Relaxed surfaces of Ru6Ti7W (R-3)

Miller indices refer to the conventional cell with roughly a = 11.5 Å, c = 5.3 Å. A slab's termination, or an adsorbate's site, needn't be the most stable one. Unless it was free, the lattice is the bulk crystal's, which may come from another functional.

A (01-12) slab (24 Ru, 28 Ti and 4 W atoms), relaxed in r2SCAN:
56
Lattice="6.8827 0 0 0 11.5165 0 0 0 24.6879" pbc="T T F"
Ru 0.562 5.02 7.635
Ti 4.135 10.738 7.606
Ti 5.547 3.28 7.861
Ru 2.149 9.2 7.952
Ti 6.855 7.368 8.203
Ru 3.455 1.592 8.283
W 4.749 5.707 8.434
Ti 1.302 11.51 8.465
Ti 2.729 4.079 8.877
Ru 6.115 9.875 8.897
Ru 0.656 2.482 9.237
Ti 4.087 8.198 9.225
Ti 5.52 0.85 9.569
Ru 2.081 6.561 9.566
Ti 0.021 4.938 9.959
Ru 3.457 10.702 9.994
Ru 4.843 3.319 10.315
Ti 1.393 9.071 10.287
Ti 2.766 1.627 10.672
Ru 6.199 7.383 10.664
W 0.696 -0.001 11.043
Ti 4.146 5.746 11.042
Ru 2.083 4.106 11.414
Ti 5.494 9.873 11.411
Ti 0.008 2.479 11.782
Ru 3.449 8.235 11.784
Ru 4.808 0.836 12.147
Ti 1.393 6.594 12.126
Ru 6.205 4.923 12.541
Ti 2.737 10.68 12.562
Ti 4.122 3.279 12.905
Ru 0.681 9.039 12.904
Ru 2.047 1.652 13.274
Ti 5.519 7.402 13.277
Ti 6.867 0.012 13.646
W 3.435 5.759 13.645
Ti 1.365 4.131 14.015
Ru 4.815 9.892 14.024
Ru 6.17 2.439 14.373
Ti 2.738 8.204 14.401
Ti 4.11 0.82 14.728
Ru 0.673 6.573 14.694
Ti 5.493 4.909 15.118
Ru 2.049 10.714 15.122
Ru 3.474 3.277 15.451
Ti 0.044 9.077 15.463
Ti 1.401 1.68 15.811
Ru 4.898 7.4 15.791
Ti 2.829 5.765 16.222
W 6.264 0.051 16.254
Ru 0.676 4.167 16.405
Ti 4.158 9.906 16.485
Ru 1.982 8.074 16.735
Ti 5.466 2.478 16.827
Ru 3.569 0.738 17.053
Ti 6.879 6.537 17.082

A (4-3-11) slab (30 Ru, 35 Ti and 5 W atoms), relaxed in r2SCAN with the first 26 atoms held:
70
Lattice="7.5405 0 0 -1.2622 11.0305 0 0 0 26.8535" pbc="T T F"
Ru -0.011 4.725 11.245
Ti 2.519 0.287 11.409
Ru 3.773 6.885 11.593
Ti 6.282 2.439 11.758
W -0.004 9.024 11.937
Ti 2.513 4.579 12.116
Ru 5.021 0.133 12.281
Ti 6.275 6.731 12.466
Ru 1.265 2.293 12.629
Ti 2.513 8.884 12.819
Ru 5.017 4.45 12.984
Ti 0 0 13.165
Ru 1.261 6.581 13.347
Ti 3.766 2.147 13.511
Ru 5.014 8.737 13.701
Ti 0.003 4.3 13.864
Ru 1.257 10.897 14.049
Ti 3.765 6.452 14.214
W 6.282 2.006 14.393
Ti -0.003 8.591 14.572
Ru 2.505 4.146 14.737
Ti 3.759 10.743 14.922
Ru 6.289 6.306 15.085
Ti 1.259 1.866 15.275
Ru 2.501 8.462 15.439
Ti 5.024 4.012 15.621
Ru 1.426 3.352 7.756
Ti 2.575 9.851 7.751
Ti -0.018 0.857 8.029
Ru 4.651 5.183 8
Ti 3.91 2.699 8.23
Ru 1.434 7.219 8.326
Ti -0.265 5.139 8.625
Ru 4.977 9.67 8.577
Ru 2.518 0.652 8.842
Ti 3.903 7.431 8.988
W 2.479 5.036 9.109
Ru 6.275 2.812 9.15
Ti -0.022 9.381 9.276
Ti 5.064 0.551 9.678
Ru 6.297 7.143 9.823
Ti 1.251 2.695 10.038
Ru 2.5 9.324 10.165
Ti 4.995 4.861 10.399
Ru 0.012 0.458 10.505
Ti 1.253 7.015 10.729
Ru 3.765 2.597 10.852
Ti 5.035 9.184 11.085
Ru 6.26 10.591 15.828
Ti 1.24 6.157 15.979
Ru 3.768 1.717 16.17
Ti 5.026 8.312 16.35
Ru 0.02 3.859 16.509
Ti 1.237 10.467 16.645
W 3.765 6.011 16.815
Ti 6.277 1.578 17.06
Ru -0.007 8.213 17.252
Ti 2.509 3.706 17.4
Ru 3.735 10.36 17.559
Ti 6.31 5.944 17.749
Ru 1.259 1.444 17.873
Ti 2.522 8.029 18.039
Ru 5.068 3.625 18.151
Ti 6.216 10.227 18.345
Ru 1.31 5.691 18.476
Ti 3.813 1.33 18.681
Ru 4.93 7.779 18.775
Ti 0.03 3.404 18.94
W 1.207 10.178 19.075
Ti 3.763 5.521 19.3

A (13-41) slab (60 Ru, 70 Ti and 10 W atoms), relaxed in r2SCAN:
140
Lattice="11.1025 0 0 -1.7145 14.9832 0 0 0 27.0184" pbc="T T F"
Ti -1.693 14.915 7.517
Ru 2.984 4.413 7.831
Ru 2.112 11.776 7.817
Ti 6.841 0.666 7.88
Ti 5.999 8.157 7.915
Ti 2.61 1.618 8.132
Ru 10.001 5.196 8.128
Ru 9.063 12.424 8.117
Ti 1.701 9.112 8.174
Ru 5.492 5.735 8.414
Ru 4.666 13.274 8.417
Ti 9.433 2.405 8.529
W 1.246 6.391 8.542
Ti 8.631 9.769 8.485
W 0.482 13.99 8.504
Ti 5.12 3.189 8.801
Ti 4.241 10.67 8.794
Ru 7.271 14.808 8.919
Ru 8.062 7.336 8.978
Ti -0.007 11.401 9.142
Ru 4.663 0.635 9.249
Ti 0.864 3.9 9.153
Ru 3.799 8.109 9.257
Ti 7.661 4.756 9.395
Ti 6.835 12.185 9.377
Ru 0.434 1.31 9.586
Ru -0.388 8.828 9.623
Ru 7.281 2.083 9.906
Ti 3.427 5.49 9.886
Ru 6.408 9.574 9.933
Ti 2.565 12.969 9.853
Ti 10.225 6.252 10.218
Ti 9.387 13.673 10.203
Ru 2.977 2.859 10.347
Ru 2.123 10.341 10.356
Ti 5.975 7.01 10.564
Ti 5.117 14.481 10.552
Ru 9.821 3.637 10.661
Ru 8.951 11.098 10.695
Ti 2.554 0.29 10.884
Ti 1.697 7.771 10.883
W 4.704 11.899 11.048
W 5.572 4.408 11.051
Ti 9.4 1.044 11.225
Ti 8.536 8.548 11.232
Ru 1.269 5.203 11.409
Ru 0.409 12.692 11.408
Ti 5.118 1.837 11.571
Ti 4.256 9.338 11.568
Ru 7.269 13.461 11.739
Ru 8.129 5.968 11.758
Ti 0.854 2.622 11.947
Ti -0.008 10.112 11.937
Ru 3.831 6.772 12.131
Ru 2.972 14.261 12.122
Ti 7.702 3.39 12.267
Ti 6.841 10.891 12.268
Ru 0.441 0.041 12.447
Ru -0.417 7.541 12.469
Ti 3.42 4.171 12.657
Ti 2.557 11.67 12.655
Ru 7.259 0.815 12.79
Ru 6.4 8.309 12.809
Ti 10.257 4.967 12.994
Ti 9.397 12.452 13.004
Ru 2.993 1.616 13.144
Ru 2.134 9.108 13.149
Ti 5.983 5.726 13.33
Ti 5.124 13.217 13.328
W 9.824 2.382 13.49
W 8.966 9.874 13.528
Ti 1.705 6.53 13.689
Ti 0.849 14.022 13.691
Ru 5.553 3.148 13.87
Ru 4.695 10.64 13.874
Ti 8.533 7.289 14.024
Ti 7.679 14.787 14.014
Ru 1.288 3.947 14.21
Ru 0.429 11.441 14.228
Ti 5.131 0.586 14.363
Ti 4.268 8.085 14.361
Ru 8.105 4.715 14.55
Ru 7.246 12.215 14.571
Ti 0.846 1.365 14.75
Ti -0.015 8.866 14.751
Ru 3.857 5.484 14.888
Ru 3.001 12.978 14.896
Ti 7.696 2.144 15.081
Ti 6.834 9.634 15.071
Ru -0.442 6.288 15.261
Ru -1.296 13.778 15.28
Ti 2.57 10.419 15.448
Ti 3.431 2.917 15.45
Ru 6.418 7.053 15.61
Ru 5.564 14.547 15.61
Ti 10.254 3.708 15.786
Ti 9.39 11.212 15.793
W 2.984 0.357 15.971
W 2.116 7.848 15.968
Ti 5.991 4.485 16.135
Ti 5.134 11.966 16.134
Ru 9.839 1.158 16.323
Ru 8.969 8.619 16.357
Ti 1.712 5.246 16.454
Ti 0.856 12.758 16.466
Ru 5.564 1.915 16.662
Ru 4.71 9.397 16.671
Ti 8.565 6.004 16.8
Ti 7.689 13.566 16.816
Ru 1.28 2.682 17.086
Ti 4.26 6.766 17.132
Ru 0.406 10.173 17.112
Ti 3.408 14.27 17.165
Ru 8.076 3.428 17.395
Ru 7.253 10.946 17.433
Ti 0.852 0.071 17.642
Ti 0.027 7.5 17.624
Ru 3.889 4.147 17.761
Ru 3.025 11.621 17.769
Ti 7.694 0.855 17.876
Ti 6.824 8.356 17.865
Ru -0.375 4.92 18.041
Ru -1.298 12.431 18.1
Ti 3.447 1.586 18.225
Ti 2.567 9.067 18.218
Ti 10.158 2.487 18.533
W 6.441 5.865 18.476
Ti 9.357 9.851 18.489
W 5.491 13.249 18.514
Ru 2.195 6.521 18.604
Ru 1.307 13.965 18.602
Ti 5.987 3.144 18.844
Ru 8.789 7.06 18.89
Ti 5.077 10.638 18.886
Ru 8.013 14.815 18.902
Ti 1.688 4.099 19.103
Ti 0.846 11.59 19.139
Ru 5.575 0.48 19.201
Ru 4.703 7.843 19.187
Ti 7.666 12.324 19.501
